Relaxed structures from a DFT study of these cases:
- an O vacancy with added 2 H near the interface of amorphous HfO2 on amorphous In3GaZn2O8
- an O vacancy near the interface of amorphous HfO2 on amorphous In3GaZn2O8

They can include metastable forms and reference structures, such as a clean host or a free molecule. Learned potentials proposed many of the starting structures, and made any amorphous part.

A periodic cell (Ga10H2Hf40In30O159Zn20, charge +4), relaxed in r2SCAN:
261
Lattice="11 0 0 0 11 0 0 0 26.6804" pbc="T T T"
O 7.791 0.769 0.075
O 6.045 8.508 0.093
O 4.329 5.728 0.306
In 1.653 9.26 0.268
O 4.822 0.116 0.542
O 3.403 8.225 0.685
Ga 0.741 4.068 0.776
O 10.409 5.411 0.916
In 9.575 1.756 0.975
O 0.317 7.795 1.143
Zn 4.846 1.927 1.188
O 6.97 5.283 1.43
Zn 6.797 7.287 1.549
O 8.71 7.453 1.644
In 9.773 9.301 1.82
In 4.661 9.508 1.918
O 0.726 10.231 1.926
Zn 7.113 0.556 2.048
O 0.473 2.614 1.951
O 1.874 5.052 1.959
In 3.6 6.468 2.111
O 9.044 0.184 2.415
In 1.734 0.996 2.381
In 8.835 5.228 2.375
Ga 0.682 6.444 2.426
O 3.449 2.185 2.504
O 6.275 2.308 2.541
Zn 5.935 4.17 2.582
O 9.03 3.115 2.732
O 5.286 7.63 2.75
O 3.094 10.414 3.049
O 2.071 7.336 3.26
O 5.872 10.65 3.289
Zn 2.988 3.83 3.402
O 4.542 5.05 3.481
O 10.447 5.895 3.661
Zn 4.342 0.834 3.84
In 1.53 9.204 3.816
O 10.292 9.049 3.923
Zn 7.668 2.43 4.017
In 10.913 3.405 4.03
O 7.812 5.588 4.224
O 0.598 1.236 4.259
In 9.845 0.058 4.564
In 5.696 6.624 4.713
In 9.186 7.346 4.706
O 7.248 8.124 4.718
O 1.772 3.966 4.827
O 7.933 0.699 4.942
In 6.629 9.955 5.274
O 3.467 1.325 5.429
O 9.703 3.638 5.637
O 6.982 3.095 5.708
O 3.769 6.932 5.654
O 1.82 9.304 5.834
Ga 8.012 4.652 5.891
O 4.714 9.731 6.197
In 1.518 1.108 6.258
In 2.57 5.276 6.28
O 6.29 5.559 6.38
O 10.625 0.027 6.514
O 9.835 7.951 6.559
Ga 3.351 8.479 6.565
Ga 4.237 0.411 6.872
Zn 5.452 3.585 6.915
In 7.582 1.422 7.037
Zn 0.272 9.149 7.028
O 7.413 10.336 7.176
O 5.518 1.57 7.409
O 8.808 5.317 7.441
O 3.799 4.258 7.536
O 0.958 5.562 7.482
In 10.557 3.977 7.678
O 2.725 0.275 7.871
O 0.849 2.254 7.91
Ga 9.132 7.046 7.968
O 9.079 2.336 8.078
Zn 6.338 6.07 8.211
O 2.875 8.088 8.291
In 10.304 0.585 8.573
O 6.325 4.085 8.791
O 7.526 7.554 8.76
O 0.494 9.774 8.867
Zn 1.465 6.73 9.003
In 7.015 9.658 9.089
O 10.415 7.039 9.292
Zn 5.388 1.287 9.429
Zn 2.117 1.964 9.37
In 2.632 9.797 9.539
O 7.273 1.207 9.639
In 4.316 4.463 9.605
O 4.954 10.357 9.588
O 9.045 10.034 9.711
In 8.01 3.384 9.757
O 10.047 4.254 9.797
O 3.98 2.44 9.884
O 5.283 6.423 9.863
O 2.652 5.668 10.247
Ga 10.51 8.81 10.27
O 10.427 1.204 10.523
O 2.319 0.464 10.739
O 1.354 8.046 10.708
Ga 9.814 5.92 10.79
In 7.023 7.076 11.033
In 3.774 7.218 11.114
In 8.499 0.572 11.214
O 1.664 2.969 11.194
O 8.018 5.268 11.166
O 6.652 9.105 11.169
O 9.179 7.673 11.347
In 10.612 3.039 11.574
Ga 5.156 10.127 11.57
O 3.546 9.168 11.653
Zn 0.763 0.396 11.832
O 8.496 2.689 11.755
In 3.581 1.917 11.933
O 4.085 4.086 12.071
In 2.052 4.799 12.107
O 10.821 9.707 12.086
O 5.462 0.885 12.224
O 10.89 5.247 12.182
O 5.412 6.788 12.568
In 1.382 8.386 12.796
Zn 8.094 4.219 12.891
O 8.078 10.716 13.016
In 9.155 8.817 13.111
O 10.873 1.538 13.16
Ga 5.029 5.104 13.239
O 2.607 6.612 13.213
O 2.673 1.016 13.609
O 5.245 9.864 13.713
O 6.44 4.097 13.784
O 10.749 7.53 13.887
O 1.283 3.96 13.971
Zn 5.894 8.053 14.029
O 7.75 7.731 14.092
Hf 6.417 0.409 14.196
O 9.229 4.631 14.407
Hf 0.016 5.614 14.358
Zn 3.426 10.377 14.366
Zn 9.834 0.752 14.647
Hf 1.238 2.065 14.682
O 2.265 8.794 14.724
O 4.378 5.295 14.995
O 5.251 1.934 15.091
Hf 3.2 6.976 15.308
O 0.557 0.002 15.401
O 8.163 0.368 15.38
Zn 8.33 6.713 15.548
O 10.469 2.449 15.674
Hf 5.875 3.893 15.739
O 4.925 8.003 15.728
O 1.542 5.926 15.832
O 5.932 10.78 16.226
O 2.528 2.37 16.25
O 7.548 2.774 16.349
O 10.045 5.956 16.269
Hf 9.283 3.878 16.401
O 7.043 5.412 16.385
O 3.209 10.692 16.369
Hf 1.399 9.755 16.634
Hf 4.41 1.224 16.823
O 7.69 7.924 17.079
Hf 7.887 0.891 17.275
O 2.557 7.792 17.312
O 10.876 8.269 17.342
Hf 5.894 8.957 17.259
O 4.736 3.438 17.373
O 0.198 4.11 17.609
Hf 0.664 6.384 17.613
O 9.614 10.658 17.656
Hf 2.065 3.29 17.924
O 8.686 4.612 18.235
O 6.029 1.313 18.317
O 9.281 2.022 18.312
Hf 7.129 5.994 18.343
Hf 9.132 8.791 18.304
O 5.344 7.299 18.394
O 7.335 10.064 18.512
O 1.425 10.6 18.522
O 3.44 1.881 18.708
O 2.265 5.181 18.738
O 4.656 9.789 18.752
O 0.94 2.083 19.106
Hf 3.558 8.049 19.131
Hf 10.552 0.509 19.273
Hf 5.264 3.009 19.407
Hf 10.111 3.628 19.414
O 6.133 4.762 19.47
O 10.73 5.85 19.529
O 8.401 7.159 19.482
O 1.508 7.697 19.786
O 10.17 9.377 19.963
Hf 6.299 0.025 20.101
Hf 2.64 0.565 20.054
O 6.812 2.238 20.557
Hf 1.573 5.748 20.605
O 9.938 1.923 20.744
O 3.749 6.696 20.66
O 4.592 1.006 20.793
O 8.775 4.439 20.763
O 2.995 9.564 20.751
O 0.792 0.104 21.023
O 0.57 3.977 21.036
O 8.039 10.89 21.047
O 4.33 3.693 21.142
Hf 9.352 6.313 21.098
Hf 0.765 9.034 21.21
O 5.93 9.546 21.579
O 2.372 1.901 21.675
Hf 7.507 3.439 21.944
O 0.144 6.965 21.932
Hf 0.419 2.13 22.056
O 8.071 7.581 22.06
Hf 4.436 5.525 22.16
O 6.44 5.153 22.416
Hf 4.158 9.178 22.422
Hf 8.061 9.553 22.443
O 2.323 5.643 22.517
Hf 4.143 2.164 22.62
O 10.13 9.371 22.748
O 2.038 8.598 22.955
O 8.903 5.354 23.094
O 4.041 0.019 23.179
O 6.189 2.337 23.317
O 8.845 2.6 23.288
O 4.823 7.37 23.274
O 4.081 4.096 23.635
O 0.586 0.639 23.724
Hf 7.293 6.555 23.717
Hf 1.311 6.846 23.742
O 0.402 3.215 23.824
O 7.159 8.607 24.215
O 8.509 10.844 24.186
H 2.762 9.006 24.301
Hf 9.717 4.169 24.547
Hf 7.547 1.667 24.638
O 3.259 1.946 24.627
Hf 10.458 10.202 24.585
O 6.054 0.206 24.934
O 10.953 5.87 24.927
O 3.585 9.152 24.877
O 5.82 5.881 25.049
O 2.836 6.34 25.033
O 0.5 8.471 25.237
Hf 4.009 0.19 25.256
Hf 1.081 1.838 25.314
H 5.351 2.664 25.542
Hf 3.626 4.429 25.521
O 8.393 6.215 25.491
O 8.013 3.412 25.558
Hf 4.539 7.349 25.633
Hf 7.281 9.817 25.816
O 10.648 0.56 26.144
O 10.543 3.1 26.231
O 2.203 0.208 26.271
O 5.192 3.19 26.341
O 2.065 3.514 26.283
Zn 6.884 4.799 26.27
Hf 10.008 7.081 26.321
O 9.197 9.129 26.26

A periodic cell (Ga10H2Hf40In30O159Zn20, charge +4), relaxed in r2SCAN:
261
Lattice="11 0 0 0 11 0 0 0 26.6804" pbc="T T T"
O 6.14 8.502 0.032
O 7.845 0.816 0.07
H 5.487 9.209 0.247
In 1.687 9.264 0.231
O 4.349 5.661 0.258
O 3.475 8.261 0.649
O 4.917 10.894 0.622
Ga 0.723 4.083 0.759
O 10.399 5.431 0.898
In 9.592 1.761 0.962
O 0.332 7.811 1.123
Zn 4.841 1.774 1.188
O 6.979 5.325 1.441
Zn 6.824 7.334 1.678
O 8.714 7.497 1.681
In 9.805 9.326 1.804
O 1.868 5.067 1.943
O 0.77 10.225 1.925
O 0.458 2.641 1.96
In 3.615 6.445 2.014
Zn 7.111 0.52 2.089
In 4.472 9.519 2.218
O 9.044 0.189 2.42
In 1.696 1.017 2.433
In 8.849 5.241 2.378
Ga 0.704 6.473 2.414
O 3.44 2.172 2.48
Zn 5.916 4.13 2.475
O 6.232 2.265 2.57
O 9.007 3.128 2.732
O 5.255 7.64 2.754
O 2.126 7.393 3.179
O 3.014 10.501 3.272
Zn 2.984 3.857 3.354
O 4.559 5.047 3.418
O 5.83 10.682 3.383
O 10.47 5.926 3.651
Zn 4.375 0.984 3.906
O 10.276 9.066 3.927
In 1.469 9.183 3.873
Zn 7.66 2.44 4.023
In 10.902 3.436 4.034
O 7.835 5.603 4.237
O 0.565 1.269 4.284
In 9.827 0.072 4.587
In 5.673 6.589 4.714
In 9.159 7.359 4.697
O 7.208 8.127 4.681
O 1.782 3.977 4.795
O 7.919 0.703 4.953
In 6.613 9.944 5.319
O 3.468 1.391 5.495
O 9.7 3.654 5.644
O 6.975 3.095 5.716
O 3.759 6.913 5.656
Ga 8.006 4.653 5.902
O 1.792 9.216 5.878
O 4.69 9.721 6.225
In 1.508 1.136 6.277
In 2.562 5.254 6.285
O 6.285 5.553 6.383
O 10.633 0.02 6.524
O 9.795 7.955 6.555
Ga 3.347 8.449 6.597
Ga 4.219 0.402 6.906
Zn 5.442 3.563 6.927
In 7.575 1.419 7.053
Zn 0.244 9.132 7.056
O 7.426 10.328 7.192
O 5.516 1.552 7.423
O 3.794 4.25 7.543
O 8.79 5.308 7.46
O 0.947 5.563 7.475
In 10.546 3.982 7.693
O 2.694 0.255 7.876
O 0.843 2.266 7.925
Ga 9.11 7.042 7.972
O 9.08 2.331 8.077
Zn 6.325 6.056 8.218
O 2.889 8.065 8.328
In 10.295 0.576 8.585
O 6.316 4.069 8.792
O 7.505 7.549 8.761
O 0.482 9.764 8.882
Zn 1.453 6.719 9.01
In 7.005 9.65 9.102
O 10.402 7.032 9.285
Zn 2.098 1.963 9.393
Zn 5.39 1.283 9.455
O 7.276 1.205 9.639
In 4.307 4.449 9.617
In 2.62 9.789 9.552
O 4.949 10.354 9.585
O 9.035 10.029 9.718
In 8.006 3.38 9.762
O 10.042 4.247 9.804
O 3.969 2.428 9.886
O 5.274 6.404 9.867
O 2.637 5.652 10.245
Ga 10.497 8.8 10.281
O 10.421 1.202 10.528
O 2.308 0.458 10.745
O 1.332 8.026 10.716
Ga 9.805 5.915 10.79
In 7.01 7.066 11.044
In 3.757 7.207 11.105
In 8.496 0.568 11.224
O 1.654 2.96 11.203
O 8.01 5.26 11.162
O 6.637 9.092 11.171
O 9.169 7.666 11.344
In 10.602 3.034 11.591
O 3.53 9.159 11.635
Ga 5.143 10.116 11.577
Zn 0.755 0.387 11.843
O 8.487 2.684 11.758
In 3.573 1.909 11.942
O 4.075 4.078 12.068
In 2.042 4.793 12.112
O 10.81 9.7 12.089
O 5.455 0.88 12.213
O 10.879 5.242 12.182
O 5.392 6.781 12.561
In 1.37 8.374 12.8
Zn 8.082 4.216 12.891
O 8.064 10.701 13.015
In 9.144 8.808 13.114
O 10.853 1.524 13.163
Ga 5.013 5.101 13.238
O 2.599 6.604 13.208
O 2.659 1.001 13.607
O 5.228 9.855 13.694
O 6.427 4.095 13.776
O 10.734 7.523 13.887
O 1.265 3.948 13.967
Zn 5.885 8.047 14.018
O 7.736 7.694 14.059
Hf 6.406 0.398 14.198
O 9.221 4.619 14.402
Hf 0.006 5.607 14.36
Zn 3.415 10.366 14.372
Zn 9.824 0.735 14.663
Hf 1.223 2.051 14.681
O 2.257 8.784 14.72
O 4.366 5.285 14.992
O 5.242 1.927 15.075
Hf 3.196 6.973 15.311
O 8.149 0.35 15.384
O 0.554 10.993 15.399
Zn 8.316 6.7 15.535
O 10.456 2.433 15.673
Hf 5.866 3.883 15.732
O 4.925 7.991 15.715
O 1.534 5.923 15.822
O 2.522 2.363 16.234
O 5.905 10.761 16.2
O 7.536 2.762 16.34
O 10.034 5.948 16.262
Hf 9.27 3.868 16.397
O 7.035 5.399 16.38
O 3.2 10.676 16.375
Hf 1.387 9.746 16.643
Hf 4.397 1.215 16.808
O 7.688 7.918 17.049
Hf 5.898 8.944 17.246
Hf 7.878 0.884 17.28
O 2.568 7.795 17.308
O 10.876 8.263 17.324
O 4.73 3.429 17.363
O 0.185 4.101 17.59
Hf 0.659 6.376 17.604
O 9.615 10.658 17.647
Hf 2.051 3.276 17.912
O 8.678 4.601 18.23
O 6.007 1.288 18.292
O 9.268 2.018 18.308
Hf 7.116 5.98 18.338
Hf 9.127 8.788 18.285
O 5.348 7.295 18.387
O 7.33 10.05 18.477
O 1.414 10.589 18.528
O 3.422 1.862 18.686
O 2.249 5.163 18.71
O 4.689 9.785 18.776
O 0.918 2.081 19.097
Hf 3.56 8.056 19.142
Hf 10.532 0.503 19.278
Hf 5.255 2.98 19.387
Hf 10.112 3.627 19.401
O 8.397 7.154 19.449
O 6.14 4.739 19.475
O 10.733 5.852 19.507
O 1.516 7.696 19.756
O 10.165 9.36 19.945
Hf 2.635 0.56 20.059
Hf 6.243 10.971 20.087
O 6.82 2.22 20.511
Hf 1.585 5.748 20.586
O 3.727 6.635 20.593
O 9.922 1.932 20.741
O 4.588 1.031 20.769
O 8.801 4.459 20.761
O 2.995 9.579 20.761
O 0.776 0.113 21.018
O 0.576 3.978 21.021
O 8.03 10.857 20.966
O 4.323 3.679 21.11
Hf 9.364 6.337 21.073
Hf 0.793 9.034 21.177
O 2.369 1.915 21.658
O 5.887 9.594 21.658
Hf 7.502 3.434 21.874
O 0.152 6.967 21.906
Hf 0.421 2.144 22.037
O 8.052 7.606 22.002
Hf 4.455 5.503 22.099
O 6.468 5.157 22.373
Hf 8.047 9.565 22.398
O 2.342 5.651 22.492
Hf 4.136 2.179 22.615
Hf 4.085 9.187 22.573
O 10.124 9.384 22.737
O 2.025 8.585 22.875
O 8.94 5.424 23.09
O 4.008 0.106 23.168
O 4.844 7.308 23.222
O 6.213 2.358 23.264
O 8.867 2.649 23.252
O 4.109 4.106 23.603
O 0.623 0.653 23.707
Hf 7.305 6.579 23.67
Hf 1.343 6.88 23.704
O 0.427 3.223 23.815
O 7.202 8.644 24.189
O 8.53 10.903 24.172
Hf 9.756 4.201 24.507
Hf 10.51 10.214 24.54
Hf 7.567 1.769 24.605
O 3.265 1.99 24.643
O 3.981 9.173 24.792
O 10.973 5.896 24.91
O 6.076 0.339 24.99
O 5.86 5.892 25.013
O 2.832 6.287 25.009
Hf 4.048 0.135 25.222
O 0.524 8.487 25.218
Hf 1.121 1.846 25.303
O 8.022 3.498 25.52
Hf 3.662 4.331 25.507
O 8.397 6.297 25.482
Hf 4.488 7.311 25.476
H 5.364 2.511 25.627
Hf 7.403 9.925 25.716
O 10.712 0.551 26.142
O 10.541 3.105 26.211
O 2.28 0.203 26.276
O 2.057 3.52 26.294
Zn 6.951 4.915 26.264
Hf 10.037 7.098 26.288
O 9.231 9.161 26.255
O 5.183 3.079 26.39

A periodic cell (Ga10H2Hf40In30O159Zn20, charge +2), relaxed in r2SCAN:
261
Lattice="11 0 0 0 11 0 0 0 26.6804" pbc="T T T"
O 5.106 3.17 0.093
O 4.354 5.837 0.326
In 1.67 9.204 0.35
H 3.241 0.323 0.466
Ga 0.847 4.074 0.711
O 3.512 8.354 0.676
O 10.467 5.37 0.889
In 9.642 1.845 0.994
O 0.378 7.762 1.162
Zn 4.878 1.586 1.277
O 6.985 5.397 1.409
O 7.433 9.73 1.402
Zn 6.875 7.525 1.493
O 8.837 7.386 1.583
O 0.514 2.652 1.916
O 1.954 5.063 1.907
In 9.651 9.377 1.872
In 4.809 9.73 1.947
O 0.714 10.22 1.945
Zn 5.726 4.035 1.958
In 3.69 6.595 2.111
Zn 7.237 0.399 2.436
In 8.823 5.282 2.357
Ga 0.741 6.409 2.409
O 9.256 0.389 2.511
In 1.665 1.012 2.526
O 6.364 2.225 2.49
O 3.439 2.141 2.573
O 5.349 7.77 2.745
O 9.078 3.216 2.775
O 3.047 10.423 3.135
Zn 3.054 3.898 3.313
O 4.661 5.045 3.304
O 2.112 7.31 3.281
O 10.504 5.884 3.655
O 5.778 10.71 3.656
Zn 4.273 0.885 3.949
In 1.54 9.16 3.864
Zn 7.617 2.513 3.962
In 10.911 3.542 4.026
O 10.289 9.085 3.956
O 0.584 1.377 4.347
O 7.909 5.651 4.267
In 9.884 0.128 4.608
In 5.768 6.559 4.607
In 9.224 7.364 4.724
O 1.828 4.006 4.769
O 7.269 8.109 4.822
O 7.96 0.721 4.942
In 6.616 9.914 5.417
O 3.44 1.361 5.553
O 7.008 3.11 5.701
O 9.745 3.709 5.697
O 3.844 6.893 5.698
Ga 8.035 4.67 5.895
O 1.85 9.13 5.904
In 1.503 1.266 6.314
In 2.583 5.27 6.256
O 6.277 5.518 6.34
O 4.728 9.7 6.428
O 10.69 0.048 6.556
O 9.852 7.972 6.585
Ga 3.404 8.402 6.658
Zn 5.448 3.581 6.879
Ga 4.211 0.407 6.96
In 7.593 1.455 6.98
Zn 0.293 9.165 7.048
O 7.506 10.372 7.237
O 5.536 1.559 7.429
O 3.778 4.207 7.519
O 8.749 5.355 7.49
O 0.963 5.582 7.462
In 10.524 4.027 7.716
O 2.666 0.329 7.919
O 0.815 2.329 7.973
Ga 9.094 7.097 7.975
O 9.056 2.333 8.1
Zn 6.396 6.045 8.155
O 2.956 8.066 8.449
In 10.269 0.58 8.6
O 6.325 4.047 8.78
O 7.492 7.6 8.759
O 0.488 9.76 8.908
Zn 1.387 6.702 9.008
In 7.008 9.716 9.128
O 10.373 7.038 9.299
Zn 2.066 2.025 9.428
Zn 5.403 1.327 9.457
In 2.597 9.899 9.53
In 4.319 4.439 9.574
O 4.918 10.397 9.598
O 7.271 1.178 9.715
In 7.996 3.363 9.779
O 10.018 4.262 9.822
O 5.307 6.381 9.769
O 9.047 10.041 9.758
O 3.96 2.439 9.903
O 2.646 5.644 10.204
Ga 10.49 8.798 10.301
O 10.425 1.233 10.538
In 3.74 7.341 10.72
O 1.294 7.949 10.744
O 2.28 0.508 10.779
Ga 9.772 5.929 10.806
In 6.973 7.076 11.034
O 1.632 3.01 11.204
O 7.974 5.276 11.168
O 6.577 9.094 11.159
In 8.53 0.586 11.274
O 9.136 7.679 11.349
In 10.593 3.066 11.632
O 3.48 9.161 11.596
Ga 5.096 10.14 11.578
O 8.477 2.708 11.787
Zn 0.737 0.393 11.88
In 3.546 1.951 11.961
O 4.038 4.09 12.077
In 2.03 4.848 12.092
O 10.803 9.694 12.091
O 5.416 0.905 12.223
O 10.856 5.27 12.188
O 5.233 6.82 12.459
In 1.347 8.348 12.806
Zn 8.087 4.26 12.914
O 8.03 10.678 13.027
In 9.111 8.8 13.127
O 10.79 1.521 13.17
Ga 4.977 5.152 13.206
O 2.278 6.502 13.425
O 2.598 1.005 13.585
O 6.404 4.164 13.748
O 5.174 9.864 13.655
O 1.215 3.919 13.948
O 10.674 7.57 13.942
Zn 5.806 8.038 13.929
O 7.659 7.653 13.998
Hf 6.355 0.417 14.184
Zn 3.369 10.375 14.342
O 9.247 4.656 14.405
Hf 0.064 5.653 14.39
Zn 9.774 0.738 14.692
Hf 1.177 2.056 14.685
O 2.237 8.781 14.717
O 5.215 1.955 15.05
O 4.334 5.312 14.968
O 8.076 0.414 15.379
Hf 3.123 6.952 15.36
O 0.473 10.958 15.373
Zn 8.311 6.709 15.496
O 4.882 7.984 15.648
O 10.425 2.435 15.688
Hf 5.841 3.912 15.708
O 1.528 5.843 15.948
O 5.837 10.774 16.15
O 2.478 2.415 16.214
O 7.508 2.81 16.333
O 10.028 5.984 16.275
O 3.106 10.756 16.295
Hf 9.263 3.903 16.397
O 6.998 5.441 16.351
Hf 1.36 9.743 16.614
Hf 4.345 1.242 16.794
O 7.65 7.948 17.005
Hf 5.822 8.941 17.148
Hf 7.805 0.931 17.286
O 4.703 3.433 17.315
O 2.533 7.825 17.317
O 10.821 8.304 17.364
O 0.131 4.114 17.615
O 9.506 10.678 17.628
Hf 0.642 6.438 17.689
Hf 2.007 3.334 17.895
O 8.62 4.626 18.221
O 5.955 1.294 18.28
O 9.234 2.053 18.268
Hf 7.081 6.017 18.308
Hf 9.045 8.807 18.287
O 5.307 7.367 18.374
O 4.504 9.886 18.51
O 7.244 10.041 18.479
O 1.305 10.648 18.459
O 3.373 1.914 18.649
O 2.222 5.173 18.766
O 0.898 2.115 19.107
Hf 10.494 0.539 19.201
Hf 3.587 8.116 19.235
Hf 5.238 3.013 19.371
Hf 10.046 3.649 19.407
O 5.994 4.827 19.359
O 8.364 7.173 19.445
O 10.68 5.843 19.519
O 1.455 7.678 19.698
Hf 2.53 0.625 20.003
O 9.994 9.463 19.998
Hf 5.958 10.729 19.988
O 6.799 2.423 20.497
Hf 1.53 5.758 20.643
O 4.541 1.047 20.676
O 9.833 1.903 20.705
O 3.632 6.7 20.743
O 2.776 9.649 20.662
O 8.744 4.472 20.757
O 5.228 9.055 20.869
O 0.684 0.15 20.967
O 0.513 3.963 21.017
O 4.274 3.7 21.113
Hf 9.311 6.34 21.093
Hf 0.737 9.047 21.131
O 7.411 10.726 21.337
O 2.341 1.876 21.663
Hf 7.495 3.454 21.949
O 0.111 6.952 21.887
Hf 0.355 2.119 22.003
O 8.022 7.62 22.025
Hf 4.392 5.457 22.209
O 6.414 5.143 22.371
Hf 3.991 8.979 22.422
Hf 4.167 2.162 22.54
O 2.277 5.574 22.544
Hf 8.277 9.531 22.552
O 2.01 8.51 22.744
O 10.281 9.391 22.776
O 4.349 10.932 22.994
O 8.853 5.411 23.079
O 4.961 7.311 23.218
O 6.236 2.234 23.293
O 8.949 2.613 23.251
O 0.602 0.687 23.664
O 4.111 3.984 23.661
Hf 7.21 6.621 23.7
O 0.441 3.272 23.75
Hf 1.392 6.865 23.8
O 7.28 8.713 24.17
O 8.611 10.88 24.242
O 3.132 1.717 24.4
Hf 9.765 4.25 24.476
Hf 7.678 1.77 24.629
Hf 10.583 10.237 24.641
O 3.741 9.111 24.702
Hf 4.038 0.023 24.931
O 10.96 5.913 24.903
O 5.765 5.766 25
O 2.87 6.298 25.001
Hf 1.133 1.978 25.182
O 0.668 8.514 25.23
O 6.026 0.323 25.367
O 8.041 3.579 25.421
O 8.388 6.371 25.455
Hf 3.935 4.354 25.649
Hf 4.525 7.4 25.597
Hf 7.518 9.785 26.014
O 10.977 0.555 26.152
O 10.58 3.126 26.152
O 2.177 3.528 26.195
O 9.414 9.133 26.212
H 6.012 0.746 26.263
Zn 7.03 4.987 26.252
Hf 10.058 7.076 26.363
O 2.529 0.164 26.465
O 6.127 8.331 26.455
O 8.049 0.973 26.551
